Relaxed surfaces of Hf2CN (P4/mmm)

Miller indices refer to the conventional cell with roughly a = 3.2 Å, c = 4.6 Å. A slab's termination, or an adsorbate's site, needn't be the most stable one. Unless it was free, the lattice is the bulk crystal's, which may come from another functional.

A (110) slab (4 C, 8 Hf and 4 N atoms), relaxed in RPBE:
16
Lattice="4.6211 0 0 0 4.6287 0 0 0 21.9431" pbc="T T F"
C 0 2.314 7.424
N 2.311 0 7.541
Hf 0 0 7.597
Hf 2.311 2.314 7.614
N 2.311 2.314 9.749
C 0 0 9.769
Hf 2.311 0 9.863
Hf 0 2.314 9.855
Hf 0 0 12.088
Hf 2.311 2.314 12.08
N 2.311 0 12.194
C 0 2.314 12.174
Hf 2.311 0 14.329
Hf 0 2.314 14.346
N 2.311 2.314 14.402
C 0 0 14.519

A (110) slab with H added as an adsorbate (8 C, 1 H, 16 Hf and 8 N atoms), relaxed in RPBE with the first 16 atoms held:
33
Lattice="4.6211 4.6287 0 -4.6211 4.6287 0 0 0 21.9431" pbc="T T F"
C 0 2.314 6.174
C 0 6.943 6.174
Hf 0 0 6.347
N -2.311 4.629 6.291
Hf 0 4.629 6.347
N 2.311 4.629 6.291
Hf -2.311 2.314 6.364
Hf 2.311 2.314 6.364
C 0 0 8.519
N -2.311 2.314 8.499
N 2.311 2.314 8.499
C 0 4.629 8.519
Hf 0 2.314 8.605
Hf -2.311 4.629 8.613
Hf 2.311 4.629 8.613
Hf 0 6.943 8.605
Hf -2.311 2.335 10.851
C 0 2.314 10.928
Hf -4.579 4.629 10.866
N -2.311 4.629 10.908
Hf -0.042 4.629 10.866
N 2.311 4.629 10.936
Hf -2.311 6.923 10.851
C 0 6.943 10.928
Hf 0 2.314 13.112
N 2.311 2.319 13.148
Hf 2.311 4.629 13.072
Hf 0 6.943 13.112
N 2.311 6.938 13.148
C 0.023 4.629 13.233
C 4.598 4.629 13.233
Hf -2.311 4.629 13.386
H -2.311 4.629 15.273

A (110) slab with H added as an adsorbate (8 C, 1 H, 16 Hf and 8 N atoms), relaxed in RPBE with the first 16 atoms held:
33
Lattice="4.6211 4.6287 0 -4.6211 4.6287 0 0 0 21.9431" pbc="T T F"
C 0 2.314 6.174
C 0 6.943 6.174
Hf 0 0 6.347
N -2.311 4.629 6.291
Hf 0 4.629 6.347
N 2.311 4.629 6.291
Hf -2.311 2.314 6.364
Hf 2.311 2.314 6.364
C 0 0 8.519
N -2.311 2.314 8.499
N 2.311 2.314 8.499
C 0 4.629 8.519
Hf 0 2.314 8.605
Hf -2.311 4.629 8.613
Hf 2.311 4.629 8.613
Hf 0 6.943 8.605
Hf -2.312 2.317 10.827
Hf -0.001 4.63 10.824
Hf 4.617 4.63 10.833
Hf -2.307 6.938 10.824
C 0.001 2.31 10.915
N -2.314 4.627 10.926
N 2.313 4.628 10.923
C 0 6.947 10.921
Hf 2.263 4.619 13.042
Hf 0.009 2.353 13.071
Hf -2.267 4.619 13.053
Hf 0.006 6.9 13.084
N -2.306 6.936 13.162
N 2.321 6.929 13.159
C 0.006 4.619 13.283
C -4.601 4.608 13.395
H 4.361 4.885 14.459

A (110) slab with N added as an adsorbate (8 C, 16 Hf and 9 N atoms), relaxed in RPBE with the first 16 atoms held:
33
Lattice="4.6211 4.6287 0 -4.6211 4.6287 0 0 0 21.9431" pbc="T T F"
C 0 2.314 6.174
C 0 6.943 6.174
Hf 0 0 6.347
N -2.311 4.629 6.291
Hf 0 4.629 6.347
N 2.311 4.629 6.291
Hf -2.311 2.314 6.364
Hf 2.311 2.314 6.364
C 0 0 8.519
N -2.311 2.314 8.499
N 2.311 2.314 8.499
C 0 4.629 8.519
Hf 0 2.314 8.605
Hf -2.311 4.629 8.613
Hf 2.311 4.629 8.613
Hf 0 6.943 8.605
Hf -2.302 2.324 10.829
Hf -0.015 4.614 10.839
Hf -2.312 6.936 10.842
Hf 0.015 0.015 10.899
C -0.007 2.321 10.912
N -2.308 4.623 10.926
N 2.316 4.628 10.927
C -0.004 6.943 10.911
Hf 2.251 4.622 13.044
N 2.349 2.365 13.094
Hf -0.002 6.895 13.071
Hf 0.006 2.313 13.171
Hf -2.316 4.638 13.164
C 4.578 4.596 13.235
N 2.303 6.938 13.161
C -0.015 4.621 13.273
N -4.047 5.171 14.369

A (110) slab with N added as an adsorbate (8 C, 16 Hf and 9 N atoms), relaxed in RPBE with the first 16 atoms held:
33
Lattice="4.6211 4.6287 0 -4.6211 4.6287 0 0 0 21.9431" pbc="T T F"
C 0 2.314 6.174
C 0 6.943 6.174
Hf 0 0 6.347
N -2.311 4.629 6.291
Hf 0 4.629 6.347
N 2.311 4.629 6.291
Hf -2.311 2.314 6.364
Hf 2.311 2.314 6.364
C 0 0 8.519
N -2.311 2.314 8.499
N 2.311 2.314 8.499
C 0 4.629 8.519
Hf 0 2.314 8.605
Hf -2.311 4.629 8.613
Hf 2.311 4.629 8.613
Hf 0 6.943 8.605
Hf -2.302 2.322 10.822
Hf -0.009 4.629 10.838
Hf -2.302 6.936 10.822
C -0.002 2.326 10.917
Hf -4.606 4.629 10.924
N -2.303 4.629 10.926
N 2.312 4.629 10.932
C -0.002 6.932 10.917
Hf 2.25 4.629 13.046
Hf 0.019 2.342 13.122
Hf -2.307 4.629 13.143
C 4.611 4.629 13.085
Hf 0.019 6.915 13.122
N 2.322 2.337 13.165
C -0.012 4.629 13.24
N 2.322 6.921 13.165
N -4.194 4.629 14.382

A (110) slab with N added as an adsorbate (8 C, 16 Hf and 9 N atoms), relaxed in RPBE with the first 16 atoms held:
33
Lattice="4.6211 4.6287 0 -4.6211 4.6287 0 0 0 21.9431" pbc="T T F"
C 0 2.314 6.174
C 0 6.943 6.174
Hf 0 0 6.347
N -2.311 4.629 6.291
Hf 0 4.629 6.347
N 2.311 4.629 6.291
Hf -2.311 2.314 6.364
Hf 2.311 2.314 6.364
C 0 0 8.519
N -2.311 2.314 8.499
N 2.311 2.314 8.499
C 0 4.629 8.519
Hf 0 2.314 8.605
Hf -2.311 4.629 8.613
Hf 2.311 4.629 8.613
Hf 0 6.943 8.605
Hf -2.311 2.314 10.822
Hf 2.311 2.314 10.822
Hf 0 4.629 10.84
Hf 0 0 10.922
C 0 2.331 10.916
N -2.303 4.629 10.941
N 2.303 4.629 10.941
C 0 6.927 10.916
C 0 0 13.018
Hf 0 2.345 13.124
Hf -2.287 4.629 13.111
Hf 2.287 4.629 13.111
Hf 0 6.912 13.124
N -2.311 2.314 13.18
N 2.311 2.314 13.18
C 0 4.629 13.237
N 0 0 14.367
